Relaxed surfaces of LaCo2As2 (I4/mmm)

Miller indices refer to the conventional cell with roughly a = 4.1 Å, c = 10.5 Å. A slab's termination, or an adsorbate's site, needn't be the most stable one. Unless it was free, the lattice is the bulk crystal's, which may come from another functional.

A (001) slab (8 As, 8 Co and 4 La atoms, net moment 6.3 μB), relaxed in RPBE:
20
Lattice="4.089 0 0 0 8.1779 0 0 0 26.3498" pbc="T T F"
La 0 0 8.286
As 2.044 2.085 9.225
As 2.044 6.093 9.225
Co 2.044 0 10.484
Co 0 2.063 10.468
Co 2.044 4.089 10.495
Co 0 6.115 10.468
As 0 0 11.652
As 0 4.089 11.676
La 2.044 2.036 13.175
La 2.044 6.142 13.175
As 0 0 14.698
As 0 4.089 14.674
Co 2.044 0 15.865
Co 0 2.063 15.882
Co 2.044 4.089 15.854
Co 0 6.115 15.882
As 2.044 2.085 17.125
As 2.044 6.093 17.125
La 0 0 18.064

A (001) slab with N added as an adsorbate (16 As, 16 Co, 8 La and 1 N atoms, net moment 12.2 μB), relaxed in RPBE with the first 26 atoms held:
41
Lattice="8.1779 0 0 0 8.1779 0 0 0 26.3498" pbc="T T F"
La 0 0 7.036
La 4.089 0 7.036
As 2.044 2.085 7.975
As 6.133 2.085 7.975
As 2.044 6.093 7.975
As 6.133 6.093 7.975
Co 2.044 0 9.234
Co 6.133 0 9.234
Co 0 2.063 9.218
Co 4.089 2.063 9.218
Co 2.044 4.089 9.245
Co 6.133 4.089 9.245
Co 0 6.115 9.218
Co 4.089 6.115 9.218
As 0 0 10.402
As 4.089 0 10.402
As 0 4.089 10.426
As 4.089 4.089 10.426
La 2.044 2.036 11.925
La 6.133 2.036 11.925
La 2.044 6.142 11.925
La 6.133 6.142 11.925
As 0 0 13.448
As 4.089 0 13.448
As 0 4.089 13.424
As 4.089 4.089 13.424
Co 2.044 8.171 14.526
Co 0 2.051 14.626
Co 4.089 2.051 14.626
Co 2.044 4.121 14.604
Co 6.133 4.087 14.617
Co 4.091 6.121 14.627
Co 8.176 6.121 14.627
Co 6.133 8.17 14.603
As 2.044 2.087 15.805
As 6.133 2.054 15.871
As 2.044 6.124 15.85
As 6.133 6.125 15.854
La 0.104 0.102 17.01
La 3.985 0.102 17.01
N 2.044 1.226 17.524

A (001) slab with N added as an adsorbate (16 As, 16 Co, 8 La and 1 N atoms, net moment 12.2 μB), relaxed in RPBE with the first 26 atoms held:
41
Lattice="8.1779 0 0 0 8.1779 0 0 0 26.3498" pbc="T T F"
La 0 0 7.036
La 4.089 0 7.036
As 2.044 2.085 7.975
As 6.133 2.085 7.975
As 2.044 6.093 7.975
As 6.133 6.093 7.975
Co 2.044 0 9.234
Co 6.133 0 9.234
Co 0 2.063 9.218
Co 4.089 2.063 9.218
Co 2.044 4.089 9.245
Co 6.133 4.089 9.245
Co 0 6.115 9.218
Co 4.089 6.115 9.218
As 0 0 10.402
As 4.089 0 10.402
As 0 4.089 10.426
As 4.089 4.089 10.426
La 2.044 2.036 11.925
La 6.133 2.036 11.925
La 2.044 6.142 11.925
La 6.133 6.142 11.925
As 0 0 13.448
As 4.089 0 13.448
As 0 4.089 13.424
As 4.089 4.089 13.424
Co 2.044 4.089 14.537
Co 2.044 0.001 14.568
Co 6.133 0 14.623
Co 4.108 2.057 14.62
Co 8.159 2.057 14.62
Co 6.133 4.089 14.637
Co 4.108 6.121 14.62
Co 8.159 6.121 14.62
As 2.045 2.081 15.736
As 2.045 6.097 15.734
As 6.133 2.053 15.868
As 6.133 6.125 15.869
La 0.213 -0.001 17.276
La 3.876 -0.001 17.277
N 2.044 8.173 18.322
